Relaxed structures: IrLu on amorphous Al2O3

The learned potential PET-MAD made the oxide and the electrode by melting and quenching. DFT then relaxed the atoms toward forces of 0.1 eV/Å.

A periodic stack of oxide and electrode (Al58Ir28Lu27O87), relaxed in r2SCAN:
200
Lattice="10.5 0 0 0 10.5 0 0 0 26.0784" pbc="T T T"
Al 6.924 4.067 0.065
O 10.198 10.25 0.151
O 7.626 8.523 0.335
Al 9.938 3.424 0.657
O 2.022 6.006 0.713
O 7.062 5.738 0.914
Al 0.357 6.403 0.897
O 1.238 3.323 1.264
O 4.309 1.846 1.415
O 4.154 4.672 1.377
O 9.103 2.009 1.461
O 9.897 5.025 1.548
O 6.56 3.307 1.608
O 2.494 9.708 1.612
O 6.722 0.356 1.708
Al 4.929 0.064 1.781
Al 9.986 0.469 1.785
O 0.295 7.818 2.02
Al 7.29 9.142 2.013
Al 7.446 1.884 2.095
Al 4.905 3.305 2.244
Al 2.914 5.654 2.189
O 5.501 8.822 2.215
O 0.895 1.175 2.475
Al 1.808 8.456 2.639
O 9.009 9.709 2.555
Al 6.978 6.025 2.674
O 7.824 7.572 2.845
O 3.075 7.3 2.897
Al 1.368 2.995 3.022
Al 2.385 0.459 3.162
Al 9.562 4.875 3.295
Al 9.467 7.99 3.325
O 4.146 0.183 3.449
O 5.456 6.224 3.427
Al 4.732 7.784 3.426
O 2.136 4.718 3.525
O 7.846 4.732 3.515
O 7.345 2.034 3.797
O 10.341 3.413 3.886
O 10.091 6.353 3.939
O 5.208 3.559 3.962
O 1.478 9.587 3.98
O 2.444 2.033 4.058
Al 7.056 3.642 4.711
O 9.522 0.75 5.026
O 4.67 8.605 5.004
O 9.736 8.454 5.051
Al 4.745 10.397 5.133
Al 0.175 9.897 5.224
Al 7.761 1.126 5.277
Al 4.652 4.61 5.275
Al 2.16 5.241 5.35
Al 9.942 2.487 5.35
O 3.705 6.117 5.443
O 6.346 0.267 5.585
Al 9.893 6.749 5.712
Al 2.564 2.158 5.819
O 8.286 2.826 5.84
O 3.171 3.808 5.944
O 6.208 4.58 6.043
O 8.396 6.013 5.987
O 3.455 0.621 6.241
O 0.981 6.16 6.244
O 0.877 2.423 6.315
Al 4.273 7.52 6.354
O 0.923 10.184 6.718
Al 7.057 5.883 7.062
O 2.96 8.279 7.178
O 5.638 6.997 7.294
Al 2.493 9.958 7.517
Lu 0.254 1.354 8.197
Lu 1.26 7.403 8.415
Ir 8.785 6.703 8.826
Ir 8.11 1.396 9.272
Lu 6.051 7.559 9.38
Lu 8.987 9.342 9.493
Lu 8.676 4.058 9.662
Lu 3.769 1.094 9.808
Ir 1.474 9.946 9.871
Ir 0.727 5.308 9.966
Ir 1.384 2.89 10.134
Ir 6.257 10.354 10.133
Ir 3.857 8.9 10.637
Lu 3.543 5.024 10.764
Ir 6.251 5.404 11.168
Ir 1.77 7.387 11.309
Lu 9.913 1.368 11.365
Lu 9.025 6.722 11.479
Lu 6.462 2.315 11.556
Ir 10.381 9.172 11.914
Ir 3.072 2.607 12.08
Lu 0.609 4.291 12.399
Ir 5.336 10.267 12.445
Ir 8.256 4.155 12.509
Lu 4.76 7.522 12.731
Lu 2.493 10.338 12.732
Ir 2.657 5.769 13.442
Lu 7.806 9.322 13.433
Ir 7.198 6.497 13.616
Lu 5.177 4.467 13.814
Ir 4.709 1.735 13.851
Ir 9.493 2.493 13.966
Ir 10.406 0.149 14.121
Lu 0.607 7.781 14.141
Lu 2.157 2.926 14.841
Ir 3.162 7.796 15.138
Lu 9.022 4.899 15.163
Lu 4.658 10.14 15.532
Lu 7.297 1.661 15.635
Ir 8.567 7.546 15.614
Ir 1.838 9.939 15.816
Lu 5.627 6.948 15.98
Ir 4.617 2.676 16.214
Ir 2.836 5.41 16.217
Ir 0.097 1.834 16.328
Ir 6.448 4.448 16.501
Ir 7.01 9.306 16.549
Ir 0.336 6.572 16.565
Lu 9.814 9.745 16.839
Ir 8.833 3.488 17.366
Lu 2.585 1.349 17.653
Lu 0.873 4.234 17.851
Lu 2.429 7.872 17.884
Al 3.85 4.306 18.09
Lu 8.293 6.455 18.109
Al 5.783 9.13 18.683
O 2.565 3.194 19.049
Lu 6.413 3.281 18.991
O 4.087 8.684 19.096
O 4.867 4.732 19.535
Al 8.991 4.206 19.742
O 6.535 7.51 19.676
O 9.335 8.109 19.785
O 6.962 10.059 19.842
O 7.389 5.025 19.96
O 1.787 7.65 20.012
O 8.275 2.451 20.242
O 0.142 3.473 20.22
Al 5.821 5.98 20.403
Al 7.789 8.592 20.379
O 0.864 1.179 20.625
Al 1.842 2.904 20.604
Al 0.179 7.33 20.642
O 9.942 5.698 20.737
Al 7.292 1.007 20.759
Al 3.496 8.34 20.783
O 5.809 1.896 21.006
Al 9.809 1.91 21.045
O 4.093 6.649 21.301
O 4.746 9.463 21.521
O 8.826 0.457 21.576
O 2.913 1.87 21.648
O 1.981 4.457 21.769
Al 1.843 0.474 21.873
Al 0.197 4.609 21.92
O 2.308 9.29 21.903
O 7.737 8.517 22.142
Al 4.533 2.188 22.157
O 6.372 5.922 22.216
Al 3.463 5.303 22.292
O 10.112 2.953 22.502
O 4.662 3.926 22.515
O 0.301 7.543 22.569
Al 6.654 7.453 23.004
Al 5.2 10.028 23.048
Al 8.487 10.032 23.04
Al 6.221 4.461 23.199
O 0.832 0.113 23.35
O 6.833 0.19 23.307
O 7.528 3.258 23.284
Al 1.287 8.853 23.269
O 9.884 5.223 23.477
O 4.516 1.132 23.637
O 5.321 8.363 23.814
Al 9.528 6.95 23.866
Al 9.295 3.576 23.956
O 3.432 5.931 24.012
O 9.351 8.9 24.08
Al 7.295 1.686 24.154
O 8.938 1.067 24.255
O 7.652 6.845 24.338
Al 3.924 7.554 24.585
O 2.493 8.687 24.709
Al 0.141 0.903 24.818
O 5.805 4.724 24.912
O 0.254 2.787 25.122
O 3.491 3.272 25.296
O 6.293 2.211 25.445
Al 4.596 1.705 25.508
O 1.912 0.983 25.552
O 8.588 3.83 25.603
Al 4.126 5.058 25.597
O 10.087 7.166 25.605
Al 9.284 8.775 25.827
Al 1.94 2.719 25.865
O 4.85 6.894 25.916
Al 6.683 7.042 25.879
Al 2.736 9.996 25.977
O 4.442 10.416 26.023

A periodic stack of oxide and electrode (Al58Ir28Lu27O87), relaxed in r2SCAN:
200
Lattice="10.5 0 0 0 10.5 0 0 0 27.0781" pbc="T T T"
Al 2.572 5.831 0.304
O 5.923 3.469 0.351
O 8.729 4.309 0.383
Al 5.413 1.782 0.577
O 6.147 5.953 0.564
Al 0.052 0.508 0.656
O 3.667 1.352 0.653
O 2.726 4.15 0.746
O 1.403 9.826 0.851
Al 3.217 10.106 0.858
Al 2.394 2.544 1.033
O 0.692 5.973 1.067
Al 0.727 7.802 1.097
Al 5.379 7.521 1.247
Al 7.16 4.673 1.334
O 9.394 8.152 1.361
O 3.74 6.739 1.534
Al 9.883 4.992 1.592
O 4.582 9.342 1.722
O 10.002 1.135 2.255
O 5.824 1.303 2.258
O 8.425 5.881 2.297
O 7.625 9.704 2.516
O 1.491 7.898 2.726
Al 8.122 7.896 2.732
O 2.178 2.309 2.779
O 0.044 3.931 2.83
O 6.292 7.576 2.79
Al 5.857 10.028 2.805
O 6.985 3.994 2.978
Al 2.945 6.853 3.137
Al 8.775 0.311 3.3
Al 0.47 2.255 3.355
Al 6.206 2.505 3.52
O 2.451 5.221 3.522
Al 2.96 3.558 3.871
Al 7.921 5.442 4.01
O 7.726 1.569 4.092
Al 0.485 8.316 4.135
O 9.713 9.587 4.17
O 4.588 2.953 4.35
Al 0.679 4.992 4.337
O 8.395 7.294 4.388
O 3.87 7.563 4.523
O 5.617 9.596 4.47
Al 5.757 7.672 4.611
O 0.304 1.393 4.881
O 9.403 4.81 4.854
O 6.342 5.822 4.891
O 0.741 6.727 4.92
O 1.58 3.565 5.055
O 1.462 9.284 5.198
Al 2.944 8.542 5.765
Al 7.66 1.73 5.877
Al 10.399 10.284 5.868
O 5.923 1.331 6.044
Al 4.633 2.598 6.242
Al 8.213 7.569 6.205
O 6.557 8.28 6.242
Al 1.185 2.212 6.266
O 7.766 3.442 6.371
Al 6.558 4.885 6.441
Al 5.66 9.984 6.4
O 8.828 0.621 6.534
O 3.853 9.819 6.517
Al 9.276 4.551 6.633
O 9.806 8.359 6.637
O 3.003 1.997 6.676
Al 0.656 7.129 6.743
O 5.113 4.108 6.918
O 7.973 5.912 6.917
O 2.337 7.571 7.116
O 0.997 0.493 7.213
O 10.408 3.118 7.201
O 0.107 5.588 7.257
Al 2.916 0.446 7.698
Lu 9.249 1.74 8.466
Lu 0.724 4.535 9.024
Ir 5.439 0.438 9.145
Lu 3.422 7.703 9.129
Lu 0.612 9.683 9.581
Ir 3.12 0.051 10.116
Lu 7.248 8.746 10.075
Ir 6.743 2.289 10.207
Ir 0.759 2.045 10.419
Lu 3.655 2.878 10.442
Ir 1.145 6.875 10.392
Ir 8.853 3.624 10.481
Ir 9.053 6.132 10.504
Lu 6.044 5.257 10.582
Ir 3.299 5.579 11.347
Ir 9.721 8.425 11.515
Lu 8.948 1.029 11.697
Ir 5.22 7.798 11.654
Lu 5.323 0.207 11.942
Lu 2.458 8.429 12.083
Lu 0.355 4.755 12.238
Lu 1.96 1.204 12.668
Ir 7.618 9.349 12.867
Lu 6.624 3.064 13.08
Lu 7.965 6.561 13.057
Ir 3.809 3.541 13.152
Ir 5.246 5.697 13.253
Ir 0.398 7.711 13.793
Ir 10.128 10.302 13.754
Ir 4.758 1.163 14.393
Lu 2.476 5.911 14.466
Lu 5.527 8.595 14.525
Ir 7.657 0.938 14.6
Ir 9.902 5.411 14.738
Lu 10.273 2.388 14.982
Lu 1.972 9.588 15.131
Ir 2.651 2.592 15.158
Ir 7.883 3.807 15.445
Lu 8.908 8.678 15.737
Ir 7.035 6.472 15.824
Lu 5.026 4.335 15.899
Ir 4.129 7.002 16.333
Ir 5.985 0.067 16.549
Ir 1.277 4.353 16.455
Ir 0.92 7.129 16.456
Ir 0.069 0.213 16.848
Ir 3.518 0.744 16.758
Lu 8.158 1.583 17.275
Lu 9.208 5.41 17.387
Lu 6.139 8.032 17.878
Ir 6.782 3.995 17.957
Lu 1.453 2.178 18.095
Lu 2.405 9.032 18.052
Lu 2.594 5.714 18.39
Lu 5.246 1.804 18.632
Al 10.441 0.043 19.391
O 3.16 7.609 19.616
O 1.399 9.576 19.867
O 0.307 1.81 19.999
O 6.189 7.272 20.055
Al 5.895 4.261 20.242
O 9.177 9.802 20.315
O 1.809 4.885 20.357
Al 4.528 7.081 20.615
O 5.34 2.555 20.686
O 4.383 5.276 20.757
Al 0.35 5.827 20.88
O 9.242 6.819 20.983
Al 2.275 8.627 21.025
Al 7.424 6.698 21.204
Al 9.185 8.593 21.479
Al 0.329 2.603 21.567
Al 3.044 4.321 21.624
O 1.359 7.192 21.67
O 4.047 8.352 21.774
O 6.837 5.196 21.909
O 2.041 2.797 22.029
O 6.754 0.47 22.141
O 10.346 4.414 22.079
Al 5.515 1.889 22.311
O 7.549 8.187 22.262
O 2.087 9.808 22.459
O 9.884 1.441 22.645
O 4.305 3.351 22.88
O 4.19 0.79 23.047
Al 8.144 1.322 23.02
O 9.971 9.079 22.973
O 7.012 2.698 23.1
O 2.839 5.356 23.164
Al 3.791 9.456 23.15
Al 6.836 9.525 23.156
Al 1.991 6.864 23.287
Al 2.973 2.063 23.378
Al 0.674 10.409 23.387
Al 6.952 4.409 23.496
Al 10.161 4.962 23.753
O 0.372 6.573 24.056
O 1.503 1.268 24.213
O 2.952 8.058 24.157
O 5.417 9.233 24.179
O 7.908 10.483 24.285
Al 3.88 4.494 24.358
O 8.479 4.825 24.358
Al 10.061 8.146 24.494
O 5.697 4.662 24.746
O 2.942 3.081 24.955
O 0.768 9.367 25.025
O 0.19 3.897 25.123
Al 1.322 2.555 25.405
O 8.498 2.263 25.494
O 8.829 7.859 25.612
Al 2.273 8.681 25.637
Al 9 3.834 25.787
Al 7.883 0.758 25.869
Al 5.446 9.543 25.933
O 3.734 5.533 25.955
O 3.691 9.549 26.295
O 6.156 0.663 26.438
Al 5.311 4.914 26.481
O 1.873 7.473 26.799
O 6.47 8.535 27.047
Al 8.349 8.659 27.03
O 8.995 10.4 26.973
O 0.998 1.931 27.073

A periodic stack of oxide and electrode (Al58Ir28Lu27O87), relaxed in r2SCAN:
200
Lattice="10.5 0 0 0 10.5 0 0 0 26.6369" pbc="T T T"
O 5.009 2.657 0.058
O 6.211 0.14 0.166
O 0.07 7.59 0.229
O 4.312 5.612 0.338
Al 6.153 8.952 0.369
O 0.995 1.766 0.471
O 7.087 4.521 0.463
Al 1.013 3.566 0.675
Al 5.429 4.294 0.695
O 7.915 8.506 0.713
Al 6.048 1.549 1.078
Al 2.746 5.481 1.199
O 9.987 3.92 1.311
O 4.863 8.579 1.447
O 0.964 9.652 1.351
Al 8.307 3.835 1.468
O 7.704 2.059 1.637
O 2.543 3.789 1.728
Al 1.222 0.748 1.951
Al 0.655 8.037 2.034
O 1.963 6.771 2.082
Al 8.026 8.09 2.425
O 5.162 4.265 2.48
O 5.118 1.646 2.587
Al 8.489 0.957 2.763
O 2.719 1.169 2.753
Al 3.688 2.955 2.848
O 9.524 7.249 2.81
O 10.251 1.016 2.896
O 6.588 7.119 2.853
O 8.079 4.766 3.028
Al 4.964 7.967 3.038
O 8.036 9.737 3.211
Al 6.387 5.338 3.272
Al 4.202 0.455 3.51
Al 9.498 5.67 3.772
O 3.914 6.763 3.794
O 0.745 5.274 3.91
Al 2.078 6.713 3.96
O 1.183 8.279 3.969
O 4.929 9.43 4.1
O 8.425 1.713 4.389
O 3.172 3.731 4.448
Al 10.167 1.292 4.673
O 5.983 5.657 4.937
O 4.005 1.354 4.99
Al 1.408 3.97 4.976
O 0.903 2.328 5.092
Al 8.173 9.668 5.06
O 9.883 10.113 5.326
O 8.817 5.654 5.459
O 7.308 8.209 5.542
Al 4.291 6.205 5.606
Al 0.747 8.937 5.59
O 2.448 6.408 5.732
O 6.924 0.185 5.782
Al 4.167 3.023 5.822
Al 7.403 1.937 5.852
Al 7.266 6.451 5.909
Al 5.648 9.256 5.877
O 5.957 2.909 6.14
Al 3.176 0.66 6.374
O 4.787 7.743 6.364
O 2 9.891 6.39
O 0.707 4.603 6.479
O 4.267 4.667 6.724
O 8.578 2.896 6.779
O 0.243 7.723 6.75
Al 9.451 4.526 6.974
O 4.576 10.228 6.982
Al 1.236 6.222 7.124
O 3.313 2.214 7.236
O 6.737 5.792 7.419
Al 5.909 4.207 7.544
Lu 3.437 8.519 7.966
Lu 5.152 1.042 8.664
Lu 3.254 4.063 8.782
Lu 9.868 7.86 8.9
Lu 8.281 2.693 9.013
Ir 9.44 5.161 9.335
Lu 1.144 0.699 9.536
Ir 1.79 6.256 9.495
Ir 8.117 10.41 9.538
Lu 6.808 6.168 9.563
Ir 5.656 3.544 9.962
Ir 6.111 9.075 9.975
Ir 4.156 7.222 10.093
Ir 3.617 10.129 10.454
Ir 3.367 2.094 10.944
Ir 10.024 9.61 11.08
Ir 9.494 1.677 11.199
Lu 0.818 4.048 11.201
Lu 1.9 8.198 11.42
Ir 9.869 6.628 11.47
Lu 6.383 0.834 11.653
Lu 7.973 3.865 12.208
Lu 7.762 8.3 12.228
Lu 4.307 5.819 12.284
Ir 4.913 8.742 12.408
Lu 1.276 0.952 12.643
Ir 5.109 3.202 12.554
Ir 1.596 6.023 13.162
Ir 10.323 8.591 13.534
Ir 10.361 3.177 13.694
Lu 8.9 0.733 13.799
Lu 4.128 0.727 14.055
Lu 9.386 6.082 14.143
Lu 2.693 3.769 14.245
Ir 6.331 4.791 14.243
Ir 6.085 7.296 14.282
Ir 6.585 2.16 14.4
Ir 6.4 9.897 14.385
Lu 3.077 7.972 14.478
Ir 1.215 9.957 15.055
Ir 0.549 4.684 15.823
Lu 8.443 8.722 15.836
Lu 8.333 3.619 16.009
Lu 0.613 1.814 16.16
Ir 8.357 0.903 16.376
Ir 7.112 6.213 16.442
Ir 3.393 10.255 16.405
Ir 3.306 2.322 16.486
Ir 2.712 6.183 16.596
Lu 4.918 4.568 16.651
Lu 5.768 0.865 17.097
Lu 5.015 7.934 17.073
Ir 9.486 6.391 17.219
Lu 0.998 8.163 17.18
Lu 0.664 4.625 18.488
Al 2.939 6.956 18.998
O 4.4 8.048 19.19
O 5.847 0.27 19.339
Al 8.631 7.319 19.251
O 1.651 8.247 19.254
O 9.514 3.598 19.659
O 2.234 5.5 19.805
Al 4.679 9.579 20.015
O 6.606 3.094 20.136
O 3.121 0.018 20.168
O 1.428 2.82 20.181
Al 8.027 4.272 20.194
O 7.749 6.049 20.206
O 8.703 8.74 20.247
O 0.357 0.393 20.315
Al 1.597 9.585 20.327
Al 6.817 1.31 20.378
O 8.543 1.211 20.624
Al 10.197 2.197 20.569
Al 2.671 1.612 20.729
O 3.813 2.985 20.704
Al 2.453 4.19 20.862
Al 9.316 10.14 20.975
Al 5.306 3.73 21.185
O 5.239 5.438 21.184
Al 6.814 5.956 21.71
O 5.038 9.088 21.687
O 6.082 1.06 21.995
O 2.921 7.055 22.031
O 1.262 9.108 21.995
O 7.785 4.379 22.054
O 10.191 6.66 22.092
O 10.303 2.827 22.299
O 2.092 1.255 22.387
Al 1.27 7.354 22.447
O 2.294 4.157 22.615
Al 4.435 7.563 22.659
O 9.606 10.371 22.759
O 6.344 7.129 22.921
O 5.235 3.528 23.017
Al 5.426 10.153 23.108
Al 0.899 10.496 23.116
Al 8.917 3.507 23.187
Al 1.438 2.67 23.333
Al 6.198 2.123 23.412
Al 3.734 4.331 23.694
Al 9.787 6.317 23.752
O 7.93 2.053 23.867
O 7.084 9.726 23.887
O 4.254 8.933 23.971
Al 8.564 0.309 24.124
O 4.229 5.949 24.166
O 0.929 6.862 24.215
O 5.086 1.074 24.273
O 9.438 4.718 24.272
Al 7.058 7.979 24.263
O 0.593 1.508 24.381
O 1.341 9.611 24.626
O 2.998 3.022 24.689
O 8.715 7.558 24.692
Al 2.985 9.301 25.158
Al 3.965 1.747 25.476
O 9.469 10.24 25.613
Al 4.426 6.813 25.666
O 5.947 7.757 25.663
Al 0.867 0.49 25.801
Al 1.311 6.807 25.881
O 2.982 0.38 25.962
O 2.898 7.695 25.965
Al 9.265 8.526 26.142
O 1.584 5.159 26.509

A periodic stack of oxide and electrode (Al58Ir28Lu27O87), relaxed in r2SCAN:
200
Lattice="10.5 0 0 0 10.5 0 0 0 27.2209" pbc="T T T"
O 4.439 2.944 0.111
O 7.781 9.898 0.06
Al 3.537 1.409 0.195
Al 9.165 5.456 0.44
Al 1.938 5.698 0.438
O 5.51 7.708 0.401
O 4.886 0.142 0.514
O 8.577 3.756 0.648
Al 6.024 3.423 0.718
Al 4.261 8.995 0.663
Al 9.579 9.839 0.8
Al 6.564 0.25 1
O 9.704 1.062 1.008
O 6.944 1.953 1.032
O 0.284 5.244 1.035
O 8.041 6.57 0.98
O 2.196 7.279 1.281
O 0.915 9.634 1.277
Al 1.035 1.046 1.618
O 5.652 4.974 1.64
Al 6.484 6.686 1.628
Al 8.73 2.327 1.767
O 2.874 1.464 2.047
O 2.484 4.704 2.008
O 9.116 9.132 2.306
O 3.817 9.128 2.388
O 0.271 2.654 2.514
Al 0.79 4.357 2.524
Al 4.114 4.95 2.631
O 6.534 10.006 2.631
Al 2.814 7.734 2.834
O 4.143 6.609 3.197
O 6.753 7.456 3.237
O 8.033 2.28 3.343
Al 0.07 9.146 3.368
O 0.598 0.336 3.49
Al 7.807 8.992 3.502
Al 3.521 2.102 3.557
Al 4.975 9.842 3.562
O 4.363 3.678 3.818
O 1.425 8.045 3.885
O 4.955 1.082 3.965
O 0.033 4.762 4.004
Al 0.455 1.915 4.226
Al 6.781 1.563 4.308
Al 5.433 7.09 4.436
O 9.217 8.457 4.526
O 2.099 2.618 4.563
O 4.981 8.708 4.853
O 7.645 0.127 4.969
O 5.681 5.665 5.316
O 2.407 5.796 5.285
O 6.421 2.832 5.546
Al 5.135 4.069 5.488
Al 1.549 7.271 5.539
Al 10.131 4.955 5.639
Al 2.354 4.104 5.669
O 10.121 1.773 5.774
Al 8.839 0.581 6.22
O 10.429 6.668 6.168
Al 9.12 7.937 6.183
O 8.657 4.569 6.475
O 3.789 3.645 6.576
O 0.845 3.998 6.628
O 1.868 8.611 6.623
Al 7.499 3.251 6.875
O 9.498 9.544 6.885
O 7.74 7.309 7.013
O 8.145 1.699 7.445
Al 0.397 2.375 7.592
Al 0.626 9.443 7.705
O 0.978 0.688 7.822
Al 7.939 5.692 7.834
O 6.675 4.368 7.958
Lu 3.219 8.397 8.45
Lu 0.678 5.55 8.629
Lu 3.413 3.419 8.822
Lu 7.38 8.397 9.047
Lu 8.31 1.919 9.697
Ir 3.281 6.017 9.721
Ir 0.644 8.107 9.772
Ir 0.369 3.111 9.985
Lu 1.237 0.534 10.083
Lu 6.159 4.818 10.103
Ir 8.817 6.326 10.053
Ir 5.36 1.99 10.283
Ir 5.029 8.028 10.552
Ir 4.023 10.416 10.628
Ir 9.14 9.404 10.904
Lu 1.725 4.997 11.644
Lu 2.434 8.289 11.767
Lu 6.717 -0.001 11.895
Ir 9.503 1.327 12.017
Ir 4.61 5.931 12.129
Ir 6.928 2.771 12.208
Ir 10.213 7.094 12.179
Lu 7.207 7.339 12.191
Lu 9.05 4.479 12.283
Lu 4.004 2.267 12.68
Ir 1.796 0.325 12.758
Ir 4.436 9.993 13.361
Lu 9.593 9.566 13.745
Ir 3.176 4.718 13.938
Lu 0.915 2.462 14.211
Ir 8.543 2.368 14.266
Lu 6.329 4.602 14.302
Lu 4.253 7.428 14.318
Ir 6.621 8.87 14.427
Ir 8.426 6.693 14.496
Lu 0.795 6.33 14.594
Lu 5.955 1.132 15.289
Lu 2.487 10.108 15.325
Ir 9.736 4.207 15.574
Ir 3.674 2.949 15.747
Ir 6.206 6.87 16.196
Ir 10.337 0.085 16.289
Ir 4.025 5.563 16.314
Ir 2.344 7.489 16.76
Ir 10.422 8.1 16.817
Lu 7.88 9.311 16.775
Ir 1.567 1.891 16.87
Lu 8.53 5.947 17.136
Lu 8.934 2.127 17.351
Lu 1.563 4.613 17.371
Ir 3.909 0.881 17.483
Lu 4.678 8.67 17.587
Lu 5.209 3.462 17.877
Ir 6.389 0.873 17.973
Lu 1.532 10.22 18.666
O 9.206 5.941 19.23
Al 9.515 7.724 19.16
O 9.705 2.753 19.355
O 1.144 4.794 19.682
Al 9.876 4.46 19.805
O 4.205 3.831 19.933
O 0.366 8.669 19.861
O 8.585 0.542 20.637
O 2.229 0.961 20.585
Al 3.152 2.522 20.64
O 8.334 8.083 20.578
Al 9.041 2.152 20.907
O 6.45 5.953 20.866
Al 4.995 4.969 21.045
Al 2.067 5.307 21.067
O 8.765 3.975 21.219
Al 1.002 8.366 21.409
O 3.647 6.073 21.497
O 2.696 8.861 21.498
Al 8.755 9.57 21.456
Al 3.346 0.101 21.682
Al 7.028 7.523 21.756
O 4.227 1.741 21.861
O 2.317 3.689 21.873
Al 7.45 4.875 21.903
O 1.06 6.615 21.879
O 5.982 3.88 22.251
Al 3.708 7.671 22.422
O 5.405 8.041 22.352
O 10.342 9.308 22.37
O 7.452 9.228 22.639
O 9.368 1.92 22.735
O 7.774 6.256 22.971
Al 5.301 2.419 23.094
O 4.092 10.129 23.219
Al 5.833 9.6 23.36
Al 0.659 6.112 23.548
O 6.478 1.136 23.614
Al 2.549 3.643 23.649
O 10.021 4.8 23.625
Al 8.223 1.158 23.938
Al 10.09 3.088 23.883
O 2.171 5.328 24.007
O 3.059 7.814 24.092
Al 10.442 9.246 24.141
O 10.132 7.423 24.205
O 4.2 3.349 24.28
O 1.266 2.569 24.36
Al 8.664 6.391 24.504
O 8.935 10.16 24.644
O 1.382 10.08 24.698
Al 3.478 9.575 24.905
O 8.768 2.533 25.036
O 5.364 9.035 25.05
O 4.837 6.098 25.325
Al 2.968 6.393 25.251
Al 1.758 1.16 25.427
O 7.568 7.564 25.39
O 3.478 0.835 25.578
Al 5.814 7.488 25.798
Al 4.579 4.233 25.887
O 8.878 5.272 25.881
Al 8.39 9.02 25.925
Al 8.096 3.704 26.133
O 6.382 3.972 26.242
O 1.488 6.841 26.224
O 3.05 4.963 26.485
O 10.036 8.782 26.605
O 3.039 8.938 26.622
O 1.668 1.499 27.148
Al 1.384 8.379 27.204
